Relaxed structures: Cmcm CrB(010) on I4/mmm Ba2PbO4(001)

9 cells of CrB(010) on 4 of Ba2PbO4(001), with [100] along [010]; the film is strained by −0.9% and −1.1% in the plane and +0.6% along its normal. The learned potential PET-MAD placed the film on the substrate, for up to three pairs of terminations. DFT then relaxed up to 6 Å on each side of the interface, with the rest of the substrate held and the rest of the film rigid, and the same atoms of each slab alone.

The interface (54 B, 24 Ba, 54 Cr, 48 O and 12 Pb atoms), relaxed in r2SCAN+rVV10:
192
Lattice="8.6206 0 0 0 8.6206 0 0 0 44.8" pbc="T T F"
O 4.304 0.004 7.259
O 8.615 0.004 7.259
O 4.304 4.314 7.259
O 8.615 4.314 7.259
Ba 2.155 2.153 7.476
Ba 6.465 2.153 7.476
Ba 2.155 6.463 7.476
Ba 6.465 6.463 7.476
Pb 4.308 0.002 9.386
Pb 8.619 0.002 9.386
O 4.3 2.157 9.376
O 8.61 2.157 9.376
O 2.152 4.306 9.378
Pb 4.308 4.312 9.386
O 6.463 4.306 9.378
Pb 8.619 4.312 9.386
O 4.3 6.467 9.376
O 8.61 6.467 9.376
O 2.152 8.616 9.378
O 6.463 8.616 9.378
Ba 2.148 2.151 11.309
Ba 6.458 2.151 11.309
Ba 2.148 6.462 11.309
Ba 6.458 6.462 11.309
O 4.309 0.007 11.543
O 8.619 0.007 11.543
O 4.309 4.317 11.543
O 8.619 4.317 11.543
O 2.155 2.155 13.842
O 6.466 2.155 13.842
O 2.155 6.466 13.842
O 6.466 6.466 13.842
Ba 0 0 14.085
Ba 4.31 0 14.085
Ba 0 4.31 14.085
Ba 4.31 4.31 14.085
O 2.155 0 16.003
O 6.466 0 16.003
O 0 2.155 16.003
Pb 2.155 2.155 16.003
O 4.31 2.155 16.003
Pb 6.466 2.155 16.003
O 2.155 4.31 16.003
O 6.466 4.31 16.003
O 0 6.466 16.003
Pb 2.155 6.466 16.003
O 4.31 6.466 16.003
Pb 6.466 6.466 16.003
Ba 0 0 17.92
Ba 4.31 0 17.92
Ba 0 4.31 17.92
Ba 4.31 4.31 17.92
O 2.155 2.155 18.164
O 6.466 2.155 18.164
O 2.155 6.466 18.164
O 6.466 6.466 18.164
O 8.601 4.746 20.371
O 4.417 8.366 20.45
O 4.332 4.476 20.482
O 8.551 8.353 20.493
Ba 6.403 2.106 20.718
Ba 2.112 6.493 20.682
Ba 6.501 6.486 20.651
Ba 2.229 2.141 20.756
O 8.602 2.266 22.14
O 4.34 2.033 22.511
Pb 8.608 4.344 22.451
Pb 4.338 8.54 22.59
Pb 0.003 0.019 22.716
Pb 4.322 4.331 22.695
O 2.03 4.257 22.843
O 2.278 8.603 22.857
O 6.604 4.282 23.016
O 0.011 6.347 23.132
O 6.35 8.618 23.157
O 4.322 6.579 23.386
Ba 2.144 2.202 24.647
Ba 6.451 2.192 24.665
Ba 2.091 6.302 24.721
Ba 6.568 6.391 24.715
O 8.617 4.233 25.673
O 8.605 1.09 25.763
O 3.283 4.214 25.868
O 4.336 1.287 26.11
Cr 0.008 1.197 27.447
Cr 8.58 4.194 27.372
Cr 2.985 4.171 27.536
Cr 3.054 1.227 27.621
Cr 5.571 1.263 27.634
Cr 5.707 4.156 27.728
Cr 0.011 7.048 27.718
Cr 2.909 7.023 27.777
Cr 5.73 7 27.783
B 1.474 2.692 28.101
B 7.174 2.686 28.11
B 1.439 5.569 28.163
B 7.203 5.577 28.164
B 1.476 8.469 28.182
B 7.151 8.472 28.172
B 4.303 2.74 28.347
B 4.312 5.584 28.276
B 4.322 8.406 28.334
B 1.422 4.127 29.122
B 1.45 1.279 29.155
B 7.189 1.277 29.157
B 7.209 4.128 29.168
B 1.429 7.013 29.239
B 7.209 7.017 29.239
B 4.308 1.266 29.299
B 4.31 4.159 29.304
B 4.312 6.994 29.333
Cr 0.012 2.702 29.817
Cr 2.831 2.717 29.884
Cr 5.789 2.701 29.892
Cr 0.011 5.538 29.867
Cr 2.835 5.548 29.908
Cr 5.782 5.56 29.915
Cr 0.009 8.491 29.875
Cr 2.844 8.465 29.917
Cr 5.788 8.47 29.917
Cr 1.435 1.265 31.493
Cr 4.317 1.271 31.515
Cr 7.198 1.267 31.494
Cr 1.435 4.137 31.485
Cr 4.315 4.139 31.521
Cr 7.197 4.136 31.491
Cr 1.437 7.015 31.506
Cr 4.317 7.009 31.527
Cr 7.195 7.016 31.506
B 0.006 2.703 32.143
B 2.879 2.703 32.143
B 5.753 2.703 32.143
B 0.006 5.576 32.143
B 2.879 5.576 32.143
B 5.753 5.576 32.143
B 0.006 8.45 32.143
B 2.879 8.45 32.143
B 5.753 8.45 32.143
B 0.006 1.266 33.164
B 2.879 1.266 33.164
B 5.753 1.266 33.164
B 0.006 4.139 33.164
B 2.879 4.139 33.164
B 5.753 4.139 33.164
B 0.006 7.013 33.164
B 2.879 7.013 33.164
B 5.753 7.013 33.164
Cr 1.444 2.703 33.791
Cr 4.318 2.703 33.791
Cr 7.192 2.703 33.791
Cr 1.444 5.577 33.791
Cr 4.318 5.577 33.791
Cr 7.192 5.577 33.791
Cr 1.444 8.45 33.791
Cr 4.318 8.45 33.791
Cr 7.192 8.45 33.791
Cr 0.007 1.266 35.398
Cr 2.881 1.266 35.398
Cr 5.754 1.266 35.398
Cr 0.007 4.139 35.398
Cr 2.881 4.139 35.398
Cr 5.754 4.139 35.398
Cr 0.007 7.013 35.398
Cr 2.881 7.013 35.398
Cr 5.754 7.013 35.398
B 1.442 2.702 36.052
B 4.316 2.702 36.052
B 7.189 2.702 36.052
B 1.442 5.576 36.052
B 4.316 5.576 36.052
B 7.189 5.576 36.052
B 1.442 8.449 36.052
B 4.316 8.449 36.052
B 7.189 8.449 36.052
B 1.444 1.266 37.14
B 4.317 1.266 37.14
B 7.191 1.266 37.14
B 1.444 4.139 37.14
B 4.317 4.139 37.14
B 7.191 4.139 37.14
B 1.444 7.013 37.14
B 4.317 7.013 37.14
B 7.191 7.013 37.14
Cr 0.006 2.703 37.579
Cr 2.88 2.703 37.579
Cr 5.753 2.703 37.579
Cr 0.006 5.576 37.579
Cr 2.88 5.576 37.579
Cr 5.753 5.576 37.579
Cr 0.006 8.45 37.579
Cr 2.88 8.45 37.579
Cr 5.753 8.45 37.579

The strained slab of Cmcm CrB(010) alone (54 B and 54 Cr atoms), relaxed in r2SCAN+rVV10:
108
Lattice="8.6206 0 0 0 8.6206 0 0 0 23.04" pbc="T T F"
Cr 2.86 1.267 6.585
Cr 5.734 1.267 6.584
Cr 8.607 1.267 6.584
Cr 2.86 4.141 6.584
Cr 5.734 4.141 6.584
Cr 8.607 4.141 6.585
Cr 2.86 7.014 6.585
Cr 5.734 7.014 6.584
Cr 8.607 7.014 6.585
B 1.424 2.704 7.014
B 4.297 2.704 7.014
B 7.171 2.704 7.014
B 1.424 5.577 7.014
B 4.297 5.577 7.014
B 7.171 5.577 7.014
B 1.424 8.451 7.014
B 4.297 8.451 7.014
B 7.171 8.451 7.014
B 1.423 1.267 8.086
B 4.297 1.267 8.086
B 7.171 1.267 8.086
B 1.423 4.141 8.086
B 4.297 4.141 8.086
B 7.171 4.141 8.086
B 1.423 7.014 8.086
B 4.297 7.014 8.086
B 7.171 7.014 8.086
Cr 2.86 2.704 8.767
Cr 5.734 2.704 8.767
Cr 8.607 2.704 8.767
Cr 2.86 5.577 8.767
Cr 5.734 5.577 8.767
Cr 8.607 5.577 8.766
Cr 2.86 8.451 8.766
Cr 5.734 8.451 8.767
Cr 8.607 8.451 8.767
Cr 1.424 1.267 10.367
Cr 4.297 1.267 10.367
Cr 7.171 1.267 10.367
Cr 1.424 4.141 10.366
Cr 4.297 4.141 10.367
Cr 7.171 4.141 10.367
Cr 1.424 7.014 10.366
Cr 4.297 7.014 10.367
Cr 7.171 7.014 10.367
B 2.86 2.704 11.011
B 5.734 2.704 11.011
B 8.607 2.704 11.011
B 2.86 5.577 11.011
B 5.734 5.577 11.011
B 8.607 5.577 11.011
B 2.86 8.451 11.011
B 5.734 8.451 11.011
B 8.607 8.451 11.011
B 2.86 1.267 12.033
B 5.734 1.267 12.033
B 8.607 1.267 12.033
B 2.86 4.141 12.033
B 5.734 4.141 12.033
B 8.607 4.141 12.033
B 2.86 7.014 12.033
B 5.734 7.014 12.033
B 8.607 7.014 12.033
Cr 1.425 2.705 12.66
Cr 4.299 2.705 12.66
Cr 7.173 2.705 12.66
Cr 1.425 5.578 12.66
Cr 4.299 5.578 12.66
Cr 7.173 5.578 12.66
Cr 1.425 8.452 12.66
Cr 4.299 8.452 12.66
Cr 7.173 8.452 12.66
Cr 2.862 1.267 14.266
Cr 5.735 1.267 14.266
Cr 8.609 1.267 14.266
Cr 2.862 4.141 14.266
Cr 5.735 4.141 14.266
Cr 8.609 4.141 14.266
Cr 2.862 7.014 14.266
Cr 5.735 7.014 14.266
Cr 8.609 7.014 14.266
B 1.423 2.704 14.921
B 4.297 2.704 14.921
B 7.17 2.704 14.921
B 1.423 5.577 14.921
B 4.297 5.577 14.921
B 7.17 5.577 14.921
B 1.423 8.451 14.921
B 4.297 8.451 14.921
B 7.17 8.451 14.921
B 1.425 1.267 16.008
B 4.298 1.267 16.008
B 7.172 1.267 16.008
B 1.425 4.14 16.008
B 4.298 4.14 16.008
B 7.172 4.14 16.008
B 1.425 7.014 16.008
B 4.298 7.014 16.008
B 7.172 7.014 16.008
Cr 2.861 2.704 16.447
Cr 5.734 2.704 16.447
Cr 8.608 2.704 16.447
Cr 2.861 5.578 16.447
Cr 5.734 5.578 16.447
Cr 8.608 5.578 16.447
Cr 2.861 8.451 16.447
Cr 5.734 8.451 16.447
Cr 8.608 8.451 16.447

The interface (54 B, 24 Ba, 54 Cr, 48 O and 12 Pb atoms), relaxed in r2SCAN+rVV10:
192
Lattice="8.6206 0 0 0 8.6206 0 0 0 44.8" pbc="T T F"
O 4.304 0.004 7.005
O 8.615 0.004 7.005
O 4.304 4.314 7.005
O 8.615 4.314 7.005
Ba 2.155 2.153 7.222
Ba 6.465 2.153 7.222
Ba 2.155 6.463 7.222
Ba 6.465 6.463 7.222
Pb 4.308 0.002 9.132
Pb 8.619 0.002 9.132
O 4.3 2.157 9.122
O 8.61 2.157 9.122
O 2.152 4.306 9.124
Pb 4.308 4.312 9.132
O 6.463 4.306 9.124
Pb 8.619 4.312 9.132
O 4.3 6.467 9.122
O 8.61 6.467 9.122
O 2.152 8.616 9.124
O 6.463 8.616 9.124
Ba 2.148 2.151 11.055
Ba 6.458 2.151 11.055
Ba 2.148 6.462 11.055
Ba 6.458 6.462 11.055
O 4.309 0.007 11.289
O 8.619 0.007 11.289
O 4.309 4.317 11.289
O 8.619 4.317 11.289
O 2.155 2.155 13.588
O 6.466 2.155 13.588
O 2.155 6.466 13.588
O 6.466 6.466 13.588
Ba 0 0 13.831
Ba 4.31 0 13.831
Ba 0 4.31 13.831
Ba 4.31 4.31 13.831
O 2.155 0 15.749
O 6.466 0 15.749
O 0 2.155 15.749
Pb 2.155 2.155 15.749
O 4.31 2.155 15.749
Pb 6.466 2.155 15.749
O 2.155 4.31 15.749
O 6.466 4.31 15.749
O 0 6.466 15.749
Pb 2.155 6.466 15.749
O 4.31 6.466 15.749
Pb 6.466 6.466 15.749
Ba 0 0 17.666
Ba 4.31 0 17.666
Ba 0 4.31 17.666
Ba 4.31 4.31 17.666
O 2.155 2.155 17.91
O 6.466 2.155 17.91
O 2.155 6.466 17.91
O 6.466 6.466 17.91
O 4.31 4.088 20.189
O 0.003 8.336 20.159
O 4.311 0.209 20.262
O 0.003 4.522 20.258
Ba 2.241 2.172 20.485
Ba 6.381 2.172 20.485
Ba 2.104 6.439 20.456
Ba 6.518 6.441 20.456
O 4.31 6.473 22.04
O -0.001 2.097 22.219
O 2.152 4.321 22.335
Pb 4.311 4.328 22.332
O 6.471 4.324 22.331
Pb 0.002 8.598 22.262
Pb 0.001 4.324 22.407
Pb 4.311 8.609 22.405
O 2.09 0.035 22.562
O 6.534 0.031 22.558
O 4.313 2.152 22.566
O 0.003 6.531 22.796
Ba 2.154 2.291 24.401
Ba 6.468 2.29 24.401
O 4.314 4.523 24.42
Ba 2.316 6.425 24.442
Ba 6.31 6.424 24.442
O 8.62 4.002 24.465
O 4.313 8.267 24.452
O 0 0.48 25.273
Cr 0.001 0.42 26.928
B 1.453 1.868 27.432
B 4.311 1.862 27.404
B 7.169 1.868 27.432
B 1.447 4.743 27.411
B 4.311 4.743 27.38
B 7.174 4.743 27.411
B 1.458 7.593 27.404
B 4.311 7.6 27.39
B 7.164 7.593 27.404
Cr 0.001 3.296 27.824
Cr 2.862 0.422 27.865
Cr 5.76 0.422 27.866
Cr 2.883 3.307 27.888
Cr 5.739 3.307 27.888
Cr 0.001 6.194 27.862
Cr 2.886 6.169 27.901
Cr 5.736 6.169 27.901
Cr 1.438 1.855 29.547
Cr 4.311 1.871 29.544
Cr 7.184 1.855 29.547
Cr 1.44 4.733 29.544
Cr 4.311 4.734 29.548
Cr 7.182 4.733 29.544
Cr 1.437 7.615 29.544
Cr 4.311 7.6 29.547
Cr 7.185 7.615 29.544
B 2.874 0.425 30.142
B 5.748 0.425 30.142
B 0.001 3.292 30.132
B 0.001 6.175 30.139
B 0.001 0.424 30.178
B 2.864 3.291 30.151
B 5.759 3.291 30.151
B 2.863 6.177 30.154
B 5.759 6.177 30.154
B 0.001 1.863 31.171
B 2.87 1.857 31.176
B 5.752 1.857 31.176
B 0.001 4.733 31.169
B 2.87 4.734 31.18
B 5.753 4.734 31.18
B 0.001 7.608 31.172
B 2.869 7.613 31.177
B 5.753 7.613 31.177
Cr 1.438 0.424 31.814
Cr 4.311 0.424 31.815
Cr 7.184 0.424 31.814
Cr 1.434 3.3 31.815
Cr 4.311 3.299 31.808
Cr 7.188 3.3 31.815
Cr 1.434 6.169 31.814
Cr 4.311 6.17 31.808
Cr 7.188 6.169 31.814
Cr 0.001 1.861 33.443
Cr 2.874 1.861 33.443
Cr 5.748 1.861 33.443
Cr 0.001 4.734 33.443
Cr 2.874 4.734 33.443
Cr 5.748 4.734 33.443
Cr 0.001 7.608 33.443
Cr 2.874 7.608 33.443
Cr 5.748 7.608 33.443
B 1.437 0.424 34.065
B 4.311 0.424 34.065
B 7.184 0.424 34.065
B 1.437 3.298 34.065
B 4.311 3.298 34.065
B 7.184 3.298 34.065
B 1.437 6.171 34.065
B 4.311 6.171 34.065
B 7.184 6.171 34.065
B 1.437 1.861 35.123
B 4.31 1.861 35.123
B 7.184 1.861 35.123
B 1.437 4.734 35.123
B 4.31 4.734 35.123
B 7.184 4.734 35.123
B 1.437 7.608 35.123
B 4.31 7.608 35.123
B 7.184 7.608 35.123
Cr 0.001 0.423 35.685
Cr 2.874 0.423 35.685
Cr 5.748 0.423 35.685
Cr 0.001 3.297 35.685
Cr 2.874 3.297 35.685
Cr 5.748 3.297 35.685
Cr 0.001 6.171 35.685
Cr 2.874 6.171 35.685
Cr 5.748 6.171 35.685
Cr 1.438 1.862 37.402
Cr 4.312 1.862 37.402
Cr 7.185 1.862 37.402
Cr 1.438 4.736 37.402
Cr 4.312 4.736 37.402
Cr 7.185 4.736 37.402
Cr 1.438 7.609 37.402
Cr 4.312 7.609 37.402
Cr 7.185 7.609 37.402
B 0.001 0.425 37.774
B 2.874 0.425 37.774
B 5.748 0.425 37.774
B 0.001 3.299 37.774
B 2.874 3.299 37.774
B 5.748 3.299 37.774
B 0.001 6.172 37.774
B 2.874 6.172 37.774
B 5.748 6.172 37.774

The strained slab of Cmcm CrB(010) alone (54 B and 54 Cr atoms), relaxed in r2SCAN+rVV10:
108
Lattice="8.6206 0 0 0 8.6206 0 0 0 24" pbc="T T F"
B 1.439 1.85 6.785
B 4.312 1.85 6.785
B 7.186 1.85 6.785
B 1.439 4.723 6.785
B 4.312 4.723 6.785
B 7.186 4.723 6.785
B 1.439 7.597 6.785
B 4.312 7.597 6.785
B 7.186 7.597 6.785
Cr 0.002 0.413 7.232
Cr 2.876 0.413 7.232
Cr 5.749 0.413 7.232
Cr 0.002 3.286 7.232
Cr 2.876 3.286 7.232
Cr 5.749 3.286 7.232
Cr 0.002 6.16 7.232
Cr 2.876 6.16 7.232
Cr 5.749 6.16 7.232
Cr 1.439 1.849 8.909
Cr 4.313 1.849 8.909
Cr 7.186 1.849 8.909
Cr 1.439 4.723 8.909
Cr 4.313 4.723 8.909
Cr 7.186 4.723 8.909
Cr 1.439 7.596 8.909
Cr 4.313 7.596 8.909
Cr 7.186 7.596 8.909
B 0.002 0.412 9.519
B 2.876 0.412 9.519
B 5.749 0.412 9.519
B 0.002 3.286 9.519
B 2.876 3.286 9.519
B 5.749 3.286 9.519
B 0.002 6.16 9.519
B 2.876 6.16 9.519
B 5.749 6.16 9.519
B 0.002 1.849 10.545
B 2.876 1.849 10.545
B 5.749 1.849 10.545
B 0.002 4.723 10.545
B 2.876 4.723 10.545
B 5.749 4.723 10.545
B 0.002 7.596 10.545
B 2.876 7.596 10.545
B 5.749 7.596 10.545
Cr 1.439 0.413 11.176
Cr 4.313 0.413 11.176
Cr 7.186 0.413 11.176
Cr 1.439 3.286 11.176
Cr 4.313 3.286 11.176
Cr 7.186 3.286 11.176
Cr 1.439 6.16 11.176
Cr 4.313 6.16 11.176
Cr 7.186 6.16 11.176
Cr 0.003 1.849 12.811
Cr 2.876 1.849 12.811
Cr 5.75 1.849 12.811
Cr 0.003 4.723 12.811
Cr 2.876 4.723 12.811
Cr 5.75 4.723 12.811
Cr 0.003 7.596 12.811
Cr 2.876 7.596 12.811
Cr 5.75 7.596 12.811
B 1.439 0.412 13.432
B 4.312 0.412 13.432
B 7.186 0.412 13.432
B 1.439 3.286 13.432
B 4.312 3.286 13.432
B 7.186 3.286 13.432
B 1.439 6.16 13.432
B 4.312 6.16 13.432
B 7.186 6.16 13.432
B 1.438 1.849 14.49
B 4.312 1.849 14.49
B 7.186 1.849 14.49
B 1.438 4.722 14.49
B 4.312 4.722 14.49
B 7.186 4.722 14.49
B 1.438 7.596 14.49
B 4.312 7.596 14.49
B 7.186 7.596 14.49
Cr 0.003 0.412 15.053
Cr 2.876 0.412 15.053
Cr 5.75 0.412 15.053
Cr 0.003 3.285 15.053
Cr 2.876 3.285 15.053
Cr 5.75 3.285 15.053
Cr 0.003 6.159 15.053
Cr 2.876 6.159 15.053
Cr 5.75 6.159 15.053
Cr 1.44 1.85 16.769
Cr 4.313 1.85 16.769
Cr 7.187 1.85 16.769
Cr 1.44 4.724 16.769
Cr 4.313 4.724 16.769
Cr 7.187 4.724 16.769
Cr 1.44 7.598 16.769
Cr 4.313 7.598 16.769
Cr 7.187 7.598 16.769
B 0.003 0.413 17.141
B 2.876 0.413 17.141
B 5.75 0.413 17.141
B 0.003 3.287 17.141
B 2.876 3.287 17.141
B 5.75 3.287 17.141
B 0.003 6.16 17.141
B 2.876 6.16 17.141
B 5.75 6.16 17.141
